Relaxed crystal structures

NaGaSeS (Cc), relaxed in r2SCAN+rVV10:
{"group": "Cc", "cell": {"a": 8.834, "b": 9.553, "c": 6.176, "beta": 133.49}, "sites": [["Na", "4a", 0, 0.1317, 0], ["Ga", "4a", -0.0172, 0.3812, 0.4267], ["Se", "4a", 0.1218, 0.155, 0.6589], ["S", "4a", 0.0733, 0.4092, 0.1625]]}

NaLiGa2S4 (I-4), relaxed in r2SCAN+rVV10:
{"group": "I-4", "cell": {"a": 5.974, "c": 9.549}, "sites": [["Na", "2a", 0, 0, 0], ["Li", "2d", 0, 0.5, 0.75], ["Ga", "2b", 0, 0, 0.5], ["Ga", "2c", 0, 0.5, 0.25], ["S", "8g", 0.2629, 0.2938, 0.1334]]}
